Relaxed surfaces of La7Pd3 (P63mc)

Miller indices refer to the conventional cell with roughly a = 10.4 Å, c = 6.6 Å. A slab's termination, or an adsorbate's site, needn't be the most stable one. Unless it was free, the lattice is the bulk crystal's, which may come from another functional.

A (10-10) slab with La6 beyond the crystal's formula (20 La and 6 Pd atoms), relaxed in r2SCAN:
26
Lattice="6.6296 0 0 0 10.3582 0 0 0 27.6007" pbc="T T F"
La 6.229 0 8.115
La 2.967 1.938 9.052
La 2.967 8.42 9.052
La 6.24 3.146 9.698
La 6.24 7.212 9.698
Pd 1.327 0 10.453
La 3.001 5.179 10.878
La 4.969 0 11.552
Pd 4.593 2.947 12.099
Pd 4.593 7.411 12.099
La 1.662 1.996 12.666
La 1.662 8.363 12.666
La 6.323 5.179 13.002
La 3.008 5.179 14.599
La 4.976 1.996 14.934
La 4.976 8.363 14.934
Pd 1.278 2.947 15.501
Pd 1.278 7.411 15.501
La 1.654 0 16.049
La 6.316 5.179 16.723
Pd 4.642 0 17.148
La 2.925 3.146 17.903
La 2.925 7.212 17.903
La 6.282 1.938 18.549
La 6.282 8.42 18.549
La 2.914 0 19.486

A (10-10) slab with La19Pd beyond the crystal's formula (68 La and 22 Pd atoms), relaxed in r2SCAN:
90
Lattice="6.6296 0 0 0 20.7165 0 0 0 36.5712" pbc="T T F"
La 6.209 10.367 8.092
La 6.553 20.714 8.838
La 2.944 8.42 9.036
La 2.943 12.31 9.043
La 2.801 1.848 9.208
La 2.796 18.872 9.223
La 6.205 3.227 9.65
La 6.204 7.233 9.703
La 6.202 13.493 9.714
La 6.207 17.488 9.661
Pd 1.313 10.363 10.426
La 2.976 5.152 10.803
La 2.973 15.569 10.822
La 4.958 10.362 11.548
La 5.006 20.712 11.688
Pd 4.549 2.945 12.097
Pd 4.58 7.387 12.108
Pd 4.577 13.332 12.121
Pd 4.548 17.771 12.111
La 1.626 1.968 12.617
La 1.659 8.375 12.639
La 1.623 18.741 12.637
La 1.659 12.344 12.651
La 6.296 5.169 12.999
La 6.29 15.546 13.016
La 2.946 5.166 14.488
La 2.946 15.549 14.515
La 4.965 1.979 14.918
La 4.982 8.378 14.899
La 4.98 12.337 14.915
La 4.961 18.738 14.936
Pd 1.318 2.911 15.478
Pd 1.325 7.429 15.496
Pd 1.324 13.281 15.515
Pd 1.316 17.81 15.499
La 1.647 0.005 15.985
La 1.676 10.353 16.02
La 6.391 5.161 16.789
La 6.391 15.555 16.802
Pd 4.65 0.011 17.164
Pd 4.656 10.348 17.154
La 2.965 3.149 17.969
La 2.973 7.179 17.956
La 2.969 13.526 17.98
La 2.961 17.576 17.994
La 6.279 2.03 18.602
La 6.275 8.32 18.577
La 6.284 12.369 18.591
La 6.288 18.717 18.615
Pd 1.336 5.168 19.407
Pd 1.341 15.547 19.417
La 3.077 0.018 19.782
La 3.076 10.34 19.769
La 4.961 5.174 20.586
La 4.99 15.542 20.551
Pd 4.632 2.268 21.093
Pd 4.631 8.085 21.072
Pd 4.639 12.615 21.057
Pd 4.64 18.467 21.075
La 1.646 7.158 21.635
La 1.65 3.2 21.653
La 1.665 13.559 21.656
La 1.667 17.518 21.673
La 6.261 0.013 22.083
La 6.261 10.347 22.056
La 2.981 0.01 23.573
La 2.975 10.349 23.556
La 4.938 7.155 23.935
La 4.974 13.552 23.92
La 4.973 17.52 23.932
La 4.941 3.211 23.954
Pd 1.262 12.564 24.45
Pd 1.235 2.234 24.474
Pd 1.233 8.125 24.46
Pd 1.265 18.509 24.463
La 1.691 5.184 24.883
La 1.643 15.533 25.023
La 6.288 10.327 25.749
La 6.29 0.027 25.768
Pd 4.627 15.533 26.145
La 2.89 1.952 26.921
La 2.892 8.408 26.91
La 2.887 12.403 26.857
La 2.889 18.663 26.868
La 6.111 7.024 27.349
La 6.116 3.331 27.363
La 6.257 13.586 27.528
La 6.259 17.475 27.535
La 3.238 5.181 27.734
La 2.894 15.529 28.479

A (10-10) slab with La10 beyond the crystal's formula (38 La and 12 Pd atoms), relaxed in r2SCAN:
50
Lattice="10.3582 0 0 0 13.2593 0 0 0 27.6007" pbc="T T F"
La 0 0.496 8.182
La 1.86 3.594 9.115
La 8.498 3.594 9.115
La 1.938 10.491 9.087
La 8.42 10.491 9.087
La 2.873 6.909 9.64
La 7.485 6.909 9.64
La 3.187 0.473 9.694
La 7.171 0.473 9.694
Pd 0 5.38 10.4
Pd 0 11.986 10.506
La 5.179 3.665 10.843
La 5.179 10.207 10.766
La 0 1.619 11.609
La 0 8.236 11.638
Pd 2.904 8.639 11.906
Pd 7.454 8.639 11.906
Pd 2.968 2.061 12.137
Pd 7.391 2.061 12.137
La 2.023 4.929 12.705
La 8.335 4.929 12.705
La 2.048 11.587 12.652
La 8.31 11.587 12.652
La 5.179 6.96 12.904
La 5.179 0.336 13.044
La 5.179 10.287 14.536
La 5.179 3.637 14.711
La 1.993 1.622 14.94
La 8.365 1.622 14.94
La 2.075 8.266 14.905
La 8.284 8.266 14.905
Pd 2.977 12.002 15.489
Pd 7.381 12.002 15.489
Pd 2.899 5.309 15.67
Pd 7.46 5.309 15.67
La 0 4.98 15.956
La 0 11.529 15.977
La 5.179 0.33 16.828
La 5.179 6.899 16.767
Pd 0 8.656 17.047
Pd 0 2.041 17.22
La 3.199 10.37 17.902
La 7.159 10.37 17.902
La 2.823 3.623 17.984
La 7.535 3.623 17.984
La 1.851 0.23 18.502
La 8.508 0.23 18.502
La 1.942 7.185 18.494
La 8.416 7.185 18.494
La 0 10.413 19.396

A (10-10) slab (28 La and 12 Pd atoms), relaxed in r2SCAN:
40
Lattice="6.6296 0 0 0 10.3582 0 0 0 32.2684" pbc="T T F"
La 2.233 0 7.763
La 4.984 3.02 8.425
La 4.984 7.338 8.425
Pd 1.342 2.331 8.906
Pd 1.342 8.027 8.906
La 1.717 5.179 9.369
La 6.217 0 10.241
Pd 4.777 5.179 10.322
La 3.014 1.934 11.301
La 3.014 8.424 11.301
La 6.296 3.132 11.916
La 6.296 7.226 11.916
Pd 1.322 0 12.79
La 3.115 5.179 13.036
La 4.953 0 13.969
Pd 4.646 2.933 14.423
Pd 4.646 7.425 14.423
La 1.655 1.976 14.99
La 1.655 8.382 14.99
La 6.247 5.179 15.451
La 2.932 5.179 16.817
La 4.97 1.976 17.278
La 4.97 8.382 17.278
Pd 1.331 2.933 17.845
Pd 1.331 7.425 17.845
La 1.638 0 18.299
La 6.43 5.179 19.232
Pd 4.637 0 19.478
La 2.982 3.132 20.352
La 2.982 7.226 20.352
La 6.329 1.934 20.967
La 6.329 8.424 20.967
Pd 1.462 5.179 21.947
La 2.902 0 22.027
La 5.031 5.179 22.899
Pd 4.657 2.331 23.362
Pd 4.657 8.027 23.362
La 1.669 3.02 23.844
La 1.669 7.338 23.844
La 5.548 0 24.505

A (10-10) slab with La2 beyond the crystal's formula (58 La and 24 Pd atoms), relaxed in r2SCAN:
82
Lattice="10.3582 0 0 0 13.2593 0 0 0 34.8936" pbc="T T F"
La 5.179 13.044 8.406
La 5.179 3.851 8.986
La 2.041 8.083 9.589
La 8.317 8.083 9.589
La 2.145 1.762 9.746
La 8.213 1.762 9.746
La 5.179 9.921 10.062
Pd 2.955 12.1 10.071
Pd 7.403 12.1 10.071
Pd 2.872 5.18 10.247
Pd 7.486 5.18 10.247
La 0 11.595 10.495
La 0 4.974 10.719
La 5.179 6.709 11.411
Pd 0 8.583 11.583
La 5.179 0.403 11.668
Pd 0 1.981 11.674
La 3.123 10.449 12.556
La 7.236 10.449 12.556
La 3.167 3.692 12.737
La 7.191 3.692 12.737
La 1.977 0.358 13.248
La 8.381 0.358 13.248
La 1.999 7.073 13.227
La 8.359 7.073 13.227
Pd 5.179 5.407 14.111
Pd 5.179 11.994 14.135
La 0 10.264 14.304
La 0 3.603 14.41
La 5.179 8.413 15.148
La 5.179 1.745 15.328
Pd 2.255 2.064 15.741
Pd 8.103 2.064 15.741
Pd 2.247 8.705 15.712
Pd 8.111 8.705 15.712
La 3.188 11.676 16.28
La 7.17 11.676 16.28
La 3.226 5.096 16.36
La 7.132 5.096 16.36
La 0 7.108 16.741
La 0 0.502 16.788
La 0 3.834 18.122
La 0 10.413 18.116
La 3.2 1.776 18.58
La 7.158 1.776 18.58
La 3.21 8.37 18.57
La 7.149 8.37 18.57
Pd 2.248 11.999 19.146
Pd 8.11 11.999 19.146
Pd 2.253 5.4 19.189
Pd 8.105 5.4 19.189
La 5.179 11.701 19.549
La 5.179 5.09 19.771
La 0 0.283 20.498
La 0 6.952 20.562
Pd 5.179 8.676 20.744
Pd 5.179 2.084 20.8
La 1.988 10.302 21.628
La 8.37 10.302 21.628
La 1.985 3.755 21.685
La 8.373 3.755 21.685
La 3.16 0.383 22.171
La 7.199 0.383 22.171
La 3.114 7.125 22.321
La 7.244 7.125 22.321
La 5.179 10.338 23.217
Pd 0 11.91 23.218
Pd 0 5.268 23.321
La 5.179 3.395 23.491
La 0 1.649 24.203
La 0 8.278 24.385
Pd 2.869 1.868 24.66
Pd 7.489 1.868 24.66
La 5.179 6.61 24.796
Pd 2.957 8.774 24.813
Pd 7.401 8.774 24.813
La 2.148 11.686 25.144
La 8.211 11.686 25.144
La 2.046 4.778 25.314
La 8.312 4.778 25.314
La 5.179 0.531 25.909
La 5.179 9.722 26.487

A (10-10) slab with La18Pd2 beyond the crystal's formula (46 La and 14 Pd atoms), relaxed in r2SCAN:
60
Lattice="6.6296 0 0 0 20.7165 0 0 0 31.3314" pbc="T T F"
La 5.388 13.597 8.192
La 5.388 17.478 8.192
La 1.732 15.537 9.189
La 6.206 0.088 9.833
La 6.206 10.27 9.833
Pd 4.623 15.537 10.085
La 2.932 12.237 10.735
La 2.932 18.838 10.735
La 2.929 2.029 10.885
La 2.929 8.329 10.885
La 6.209 3.144 11.564
La 6.209 7.214 11.564
La 6.254 13.498 11.636
La 6.254 17.577 11.636
Pd 1.27 0.03 12.23
Pd 1.27 10.328 12.23
La 3.006 15.537 12.637
La 2.93 5.179 12.711
La 4.919 0.025 13.401
La 4.919 10.333 13.401
Pd 4.569 2.95 13.967
Pd 4.569 7.408 13.967
Pd 4.529 13.284 13.991
Pd 4.529 17.791 13.991
La 1.626 1.965 14.504
La 1.626 8.394 14.504
La 1.645 12.303 14.538
La 1.645 18.771 14.538
La 6.246 5.179 14.925
La 6.218 15.537 14.997
La 2.903 5.179 16.334
La 2.931 15.537 16.406
La 4.96 1.945 16.793
La 4.96 8.413 16.793
La 4.941 12.323 16.827
La 4.941 18.752 16.827
Pd 1.214 2.926 17.341
Pd 1.214 7.432 17.341
Pd 1.254 13.308 17.364
Pd 1.254 17.767 17.364
La 1.604 10.383 17.93
La 1.604 20.691 17.93
La 6.245 15.537 18.621
La 6.321 5.179 18.695
Pd 4.585 10.388 19.102
Pd 4.585 20.687 19.102
La 2.939 3.14 19.696
La 2.939 7.218 19.696
La 2.895 13.502 19.767
La 2.895 17.572 19.767
La 6.244 12.387 20.446
La 6.244 18.687 20.446
La 6.247 1.879 20.597
La 6.247 8.479 20.597
Pd 1.308 5.179 21.246
La 2.891 10.446 21.499
La 2.891 20.629 21.499
La 5.046 5.179 22.142
La 2.073 3.239 23.139
La 2.073 7.12 23.139

A (10-10) slab with La14 beyond the crystal's formula (42 La and 12 Pd atoms), relaxed in r2SCAN:
54
Lattice="10.3582 0 0 0 13.2593 0 0 0 29.0819" pbc="T T F"
La 5.179 3.684 8.389
La 0 0.481 8.777
La 0 7.013 8.762
La 1.947 10.368 9.736
La 8.411 10.368 9.736
La 1.896 3.712 9.899
La 8.462 3.712 9.899
La 3.212 6.943 10.337
La 7.147 6.943 10.337
La 3.199 0.558 10.406
La 7.159 0.558 10.406
Pd 0 11.99 11.11
Pd 0 5.471 11.223
La 5.179 3.768 11.568
La 5.179 10.263 11.551
La 0 1.683 12.319
La 0 8.334 12.268
Pd 2.932 8.69 12.76
Pd 7.426 8.69 12.76
Pd 2.926 2.067 12.893
Pd 7.433 2.067 12.893
La 2.001 11.644 13.334
La 8.357 11.644 13.334
La 2.036 5.025 13.469
La 8.323 5.025 13.469
La 5.179 0.352 13.696
La 5.179 7.052 13.752
La 5.179 10.327 15.295
La 5.179 3.704 15.411
La 2.037 1.687 15.683
La 8.321 1.687 15.683
La 1.998 8.353 15.668
La 8.36 8.353 15.668
Pd 2.922 11.991 16.155
Pd 7.436 11.991 16.155
Pd 2.934 5.393 16.349
Pd 7.424 5.393 16.349
La 0 11.62 16.735
La 0 5.019 16.822
La 5.179 0.444 17.548
La 5.179 6.971 17.456
Pd 0 2.147 17.901
Pd 0 8.67 17.914
La 3.216 10.485 18.624
La 7.142 10.485 18.624
La 3.208 3.616 18.797
La 7.15 3.616 18.797
La 1.89 0.359 19.211
La 8.468 0.359 19.211
La 1.953 7.067 19.297
La 8.405 7.067 19.297
La 0 3.701 20.334
La 0 10.409 20.266
La 5.179 0.281 20.712

A (10-10) slab with La6 beyond the crystal's formula (34 La and 12 Pd atoms), relaxed in r2SCAN:
46
Lattice="10.3582 0 0 0 13.2593 0 0 0 26.8601" pbc="T T F"
La 1.993 4.983 8.173
La 8.365 4.983 8.173
La 5.179 7.068 8.69
La 5.179 3.463 9.564
La 5.179 10.577 9.576
La 1.946 1.615 10.107
La 8.412 1.615 10.107
La 1.994 8.361 10.085
La 8.364 8.361 10.085
Pd 3.045 5.315 10.615
Pd 7.313 5.315 10.615
Pd 2.876 11.983 10.769
Pd 7.483 11.983 10.769
La 0 11.7 11.214
La 0 4.956 11.259
La 5.179 0.265 11.985
La 5.179 7.026 11.962
Pd 0 8.682 12.177
Pd 0 1.974 12.253
La 3.245 3.653 13.066
La 7.113 3.653 13.066
La 3.168 10.324 13.127
La 7.19 10.324 13.127
La 2.018 7.008 13.701
La 8.34 7.008 13.701
La 1.95 0.354 13.798
La 8.408 0.354 13.798
Pd 5.179 5.395 14.634
Pd 5.179 11.862 14.672
La 0 3.704 14.883
La 0 10.172 14.878
La 5.179 1.621 15.602
La 5.179 8.389 15.659
Pd 2.306 8.623 16.093
Pd 8.052 8.623 16.093
Pd 2.123 2.025 16.236
Pd 8.235 2.025 16.236
La 3.18 5.04 16.728
La 7.178 5.04 16.728
La 3.2 11.538 16.768
La 7.158 11.538 16.768
La 0 7.186 17.27
La 0 0.182 17.36
La 0 3.744 18.261
La 3.15 1.702 18.682
La 7.208 1.702 18.682

A (10-10) slab with La5Pd beyond the crystal's formula (54 La and 22 Pd atoms), relaxed in r2SCAN:
76
Lattice="10.3582 0 0 0 13.2593 0 0 0 32.2684" pbc="T T F"
La 0.029 4.282 7.818
La 3.053 8.025 8.363
La 7.23 1.676 8.47
La 7.382 8.426 8.486
La 3.112 1.969 8.555
Pd 2.405 5.201 8.932
Pd 8.112 5.421 8.952
Pd 7.897 12.036 9.087
La 5.278 5.026 9.378
La 5.159 11.566 9.47
La 0.012 0.257 9.88
La 0.043 6.977 10.322
Pd 5.148 8.57 10.295
Pd 5.189 2.002 10.452
La 1.923 10.221 11.233
La 8.459 3.615 11.292
La 1.95 3.583 11.376
La 8.45 10.324 11.368
La 7.208 0.339 11.939
La 3.126 7.017 11.893
La 7.222 7.019 11.922
La 3.11 0.261 11.952
Pd 0.064 12.045 12.627
Pd 0.004 5.271 12.814
La 5.137 10.175 13.026
La 5.174 3.548 13.062
La 10.339 1.614 13.914
La 0.014 8.278 13.963
Pd 2.917 1.97 14.422
Pd 7.419 1.979 14.435
Pd 2.926 8.661 14.4
Pd 7.422 8.67 14.397
La 8.356 4.939 14.989
La 1.987 4.956 14.995
La 1.932 11.586 15.01
La 8.381 11.603 15.009
La 5.177 7.026 15.44
La 5.155 0.397 15.463
La 5.168 3.705 16.839
La 5.162 10.35 16.789
La 8.381 8.287 17.245
La 1.956 1.638 17.26
La 8.354 1.624 17.292
La 1.962 8.274 17.271
Pd 2.915 11.908 17.848
Pd 7.422 11.919 17.842
Pd 2.925 5.351 17.866
Pd 7.416 5.359 17.859
La 0.009 4.967 18.302
La 10.344 11.553 18.36
La 5.163 0.227 19.22
La 5.14 6.869 19.226
Pd 0.003 1.962 19.462
Pd 0.061 8.729 19.637
La 7.208 3.708 20.344
La 3.108 10.208 20.325
La 7.217 10.284 20.33
La 3.12 3.706 20.372
La 1.952 0.275 20.894
La 8.445 7.013 20.892
La 8.456 0.304 20.987
La 1.916 6.907 21.036
Pd 5.189 11.936 21.826
La 0.04 3.667 21.948
Pd 5.145 5.261 21.968
La 0.011 10.208 22.382
La 5.164 8.251 22.79
La 5.272 1.711 22.898
Pd 7.902 8.713 23.185
Pd 2.405 1.885 23.346
Pd 8.111 2.122 23.313
La 3.113 11.914 23.722
La 7.379 5.119 23.782
La 7.235 11.611 23.801
La 3.051 4.717 23.904
La 0.03 0.985 24.458

A (10-10) slab with La3Pd beyond the crystal's formula (24 La and 10 Pd atoms), relaxed in r2SCAN:
34
Lattice="6.6296 0 0 0 10.3582 0 0 0 30.5908" pbc="T T F"
La 3.406 5.179 7.855
La 4.865 0 8.728
Pd 4.574 2.932 9.224
Pd 4.574 7.426 9.224
La 1.623 2.023 9.713
La 1.623 8.335 9.713
La 6.311 5.179 10.057
La 2.978 5.179 11.455
La 4.917 1.954 11.972
La 4.917 8.404 11.972
Pd 1.303 2.916 12.46
Pd 1.303 7.442 12.46
La 1.57 0 13.06
La 6.345 5.179 13.777
Pd 4.575 0 14.221
La 2.891 3.145 14.944
La 2.891 7.214 14.944
La 6.206 2.035 15.646
La 6.206 8.324 15.646
Pd 1.26 5.179 16.37
La 3.03 0 16.814
La 4.885 5.179 17.531
Pd 4.618 2.263 18.131
Pd 4.618 8.096 18.131
La 1.602 3.225 18.619
La 1.602 7.134 18.619
La 6.293 0 19.136
La 2.996 0 20.534
La 4.938 3.156 20.878
La 4.938 7.203 20.878
Pd 1.26 2.247 21.367
Pd 1.26 8.111 21.367
La 1.551 5.179 21.863
La 0.091 0 22.736

A (10-10) slab with La18 beyond the crystal's formula (46 La and 12 Pd atoms), relaxed in r2SCAN:
58
Lattice="6.6296 0 0 0 20.7165 0 0 0 31.3314" pbc="T T F"
La 5 13.874 8.889
La 1.592 15.537 8.905
La 5 17.2 8.889
La 6.283 10.4 9.798
La 6.283 20.675 9.798
La 2.893 1.973 10.878
La 2.893 8.385 10.878
La 2.935 12.295 10.902
La 2.935 18.78 10.902
La 6.209 3.115 11.522
La 6.209 7.243 11.522
La 6.357 13.628 11.653
La 6.357 17.447 11.653
Pd 1.225 0.024 12.238
Pd 1.225 10.335 12.238
La 3.092 15.537 12.379
La 2.956 5.179 12.688
La 5.012 10.388 13.388
La 5.012 20.687 13.388
Pd 4.581 2.946 13.92
Pd 4.581 7.412 13.92
Pd 4.554 13.31 13.991
Pd 4.554 17.765 13.991
La 1.689 1.981 14.479
La 1.689 8.377 14.479
La 1.732 12.345 14.593
La 1.732 18.73 14.593
La 6.27 5.179 14.889
La 6.216 15.537 14.995
La 2.901 5.179 16.337
La 2.956 15.537 16.442
La 5.047 1.986 16.738
La 5.047 8.372 16.738
La 5.004 12.339 16.852
La 5.004 18.735 16.852
Pd 1.239 2.952 17.34
Pd 1.239 7.406 17.34
Pd 1.266 13.305 17.411
Pd 1.266 17.77 17.411
La 1.697 0.03 17.944
La 1.697 10.329 17.944
La 6.271 15.537 18.643
La 6.407 5.179 18.952
Pd 4.54 10.382 19.094
Pd 4.54 20.693 19.094
La 3.043 3.27 19.678
La 3.043 7.088 19.678
La 2.894 13.473 19.809
La 2.894 17.602 19.809
La 6.249 1.936 20.43
La 6.249 8.422 20.43
La 6.208 12.332 20.454
La 6.208 18.743 20.454
La 2.968 0.042 21.534
La 2.968 10.316 21.534
La 1.686 3.516 22.443
La 4.907 5.179 22.426
La 1.686 6.842 22.443

A (10-10) slab with La13Pd beyond the crystal's formula (34 La and 10 Pd atoms), relaxed in r2SCAN:
44
Lattice="6.6296 0 0 0 10.3582 0 0 0 36.5712" pbc="T T F"
La 6.506 0 8.848
La 2.774 1.821 9.271
La 2.774 8.537 9.271
La 6.185 3.216 9.675
La 6.185 7.142 9.675
La 2.984 5.179 10.773
La 5.026 0 11.715
Pd 4.553 2.96 12.13
Pd 4.553 7.398 12.13
La 1.641 1.978 12.638
La 1.641 8.38 12.638
La 6.315 5.179 12.972
La 2.935 5.179 14.476
La 4.981 1.991 14.935
La 4.981 8.368 14.935
Pd 1.323 2.918 15.489
Pd 1.323 7.44 15.489
La 1.67 0 15.993
La 6.393 5.179 16.788
Pd 4.66 0 17.167
La 2.97 3.157 17.971
La 2.97 7.201 17.971
La 6.285 2.022 18.6
La 6.285 8.336 18.6
Pd 1.346 5.179 19.405
La 3.078 0 19.783
La 4.985 5.179 20.578
Pd 4.638 2.261 21.082
Pd 4.638 8.097 21.082
La 1.666 3.188 21.636
La 1.666 7.17 21.636
La 6.25 0 22.095
La 3 0 23.599
La 4.956 3.201 23.933
La 4.956 7.157 23.933
Pd 1.238 2.219 24.441
Pd 1.238 8.14 24.441
La 1.712 5.179 24.856
La 6.298 0 25.798
La 2.871 1.963 26.896
La 2.871 8.395 26.896
La 6.089 3.358 27.301
La 6.089 7 27.301
La 3.191 5.179 27.723

A (10-10) slab with La5Pd3 beyond the crystal's formula (54 La and 24 Pd atoms), relaxed in r2SCAN:
78
Lattice="10.3582 0 0 0 13.2593 0 0 0 32.2684" pbc="T T F"
La 0 4.352 7.791
La 3.131 1.72 8.47
La 7.227 1.72 8.47
La 2.991 8.355 8.454
La 7.368 8.355 8.454
Pd 2.316 5.372 8.923
Pd 8.042 5.372 8.923
Pd 2.434 12.017 9.043
Pd 7.924 12.017 9.043
La 5.179 5.037 9.307
La 5.179 11.559 9.451
La 0 0.219 9.866
La 0 6.971 10.319
Pd 5.179 8.535 10.321
Pd 5.179 2.021 10.433
La 1.939 3.61 11.278
La 8.419 3.61 11.278
La 1.925 10.289 11.339
La 8.434 10.289 11.339
La 3.119 0.323 11.924
La 7.239 0.323 11.924
La 3.122 6.997 11.898
La 7.237 6.997 11.898
Pd 0 12.031 12.684
Pd 0 5.251 12.794
La 5.179 3.54 13.044
La 5.179 10.148 13.071
La 0 1.615 13.91
La 0 8.27 13.988
Pd 2.927 1.967 14.422
Pd 7.431 1.967 14.422
Pd 2.924 8.633 14.406
Pd 7.434 8.633 14.406
La 1.995 4.93 14.972
La 8.363 4.93 14.972
La 1.969 11.599 15.022
La 8.39 11.599 15.022
La 5.179 7.005 15.43
La 5.179 0.381 15.458
La 5.179 3.685 16.826
La 5.179 10.331 16.821
La 1.979 1.621 17.285
La 8.379 1.621 17.285
La 1.983 8.276 17.257
La 8.375 8.276 17.257
Pd 2.927 5.315 17.849
Pd 7.431 5.315 17.849
Pd 2.924 11.911 17.86
Pd 7.435 11.911 17.86
La 0 4.962 18.275
La 0 11.552 18.37
La 5.179 0.226 19.228
La 5.179 6.829 19.193
Pd 0 1.943 19.476
Pd 0 8.708 19.584
La 3.123 3.683 20.359
La 7.235 3.683 20.359
La 3.117 10.262 20.356
La 7.241 10.262 20.356
La 1.922 6.971 20.933
La 8.436 6.971 20.933
La 1.942 0.294 20.993
La 8.416 0.294 20.993
Pd 5.179 11.959 21.842
Pd 5.179 5.218 21.942
La 0 3.65 21.951
La 0 10.168 22.4
La 5.179 8.237 22.822
La 5.179 1.72 22.957
Pd 2.433 8.702 23.23
Pd 7.926 8.702 23.23
Pd 2.317 2.053 23.346
Pd 8.041 2.053 23.346
La 2.993 5.032 23.812
La 7.366 5.032 23.812
La 3.13 11.663 23.801
La 7.228 11.663 23.801
La 0 1.038 24.481
